Relaxed structures: P4mm PbTiO3(100) on I4/mmm KrF2(112)

3 cells of PbTiO3(100) on 2 of KrF2(112), with [001] along [11-1]; the film is strained by +4.2% and −2.9% in the plane and +0.3% along its normal. The learned potential PET-MAD placed the film on the substrate, for up to three pairs of terminations. DFT then relaxed up to 6 Å on each side of the interface, with the rest of the substrate held and the rest of the film rigid, and the same atoms of each slab alone.

The strained slab of P4mm PbTiO3(100) alone (45 O, 15 Pb and 15 Ti atoms), relaxed in r2SCAN+rVV10:
75
Lattice="4.3079 0 0 0 11.3532 0 0 0 30.72" pbc="T T F"
Pb 2.307 0.819 6.548
Pb 2.307 4.604 6.548
Pb 2.307 8.388 6.548
O 0.894 2.709 6.552
O 0.894 6.493 6.552
O 0.894 10.278 6.552
O 0.944 0.817 8.441
Ti 0.48 2.71 8.395
O 3.016 2.705 8.373
O 0.944 4.601 8.441
Ti 0.48 6.494 8.394
O 3.016 6.489 8.373
O 0.944 8.385 8.441
Ti 0.48 10.279 8.394
O 3.016 10.273 8.373
Pb 2.466 0.832 10.411
O 0.88 2.706 10.391
Pb 2.466 4.616 10.411
O 0.88 6.49 10.391
Pb 2.466 8.401 10.411
O 0.88 10.275 10.391
O 0.914 0.816 12.327
Ti 0.491 2.732 12.328
O 3.043 2.666 12.331
O 0.914 4.6 12.327
Ti 0.491 6.517 12.328
O 3.043 6.45 12.331
O 0.914 8.385 12.327
O 3.043 10.235 12.331
Ti 0.491 10.301 12.328
Pb 2.481 0.863 14.281
O 0.876 2.697 14.283
Pb 2.481 4.648 14.281
O 0.876 6.482 14.283
Pb 2.481 8.432 14.281
O 0.876 10.266 14.283
O 0.914 0.816 16.236
Ti 0.491 2.732 16.237
O 3.043 2.666 16.239
O 0.914 4.6 16.236
Ti 0.491 6.517 16.237
O 3.043 6.45 16.239
O 0.914 8.385 16.236
O 3.043 10.235 16.239
Ti 0.491 10.301 16.237
Pb 2.481 0.863 18.19
O 0.876 2.697 18.192
Pb 2.481 4.648 18.19
O 0.876 6.482 18.192
Pb 2.481 8.432 18.19
O 0.876 10.266 18.192
O 0.912 0.819 20.136
Ti 0.492 2.721 20.11
O 3.051 2.709 20.129
O 0.912 4.603 20.136
Ti 0.492 6.505 20.11
O 3.051 6.493 20.129
O 0.912 8.388 20.136
Ti 0.492 10.29 20.11
O 3.051 10.278 20.129
O 0.837 2.709 22.096
O 0.837 6.493 22.096
O 0.837 10.277 22.096
Pb 2.552 0.826 22.232
Pb 2.552 4.61 22.232
Pb 2.552 8.395 22.232
Ti 0.489 2.716 23.906
O 3.045 2.713 23.92
Ti 0.489 6.5 23.906
O 3.045 6.498 23.92
Ti 0.489 10.285 23.906
O 3.045 10.282 23.92
O 0.846 0.819 24.18
O 0.846 4.603 24.18
O 0.846 8.388 24.18
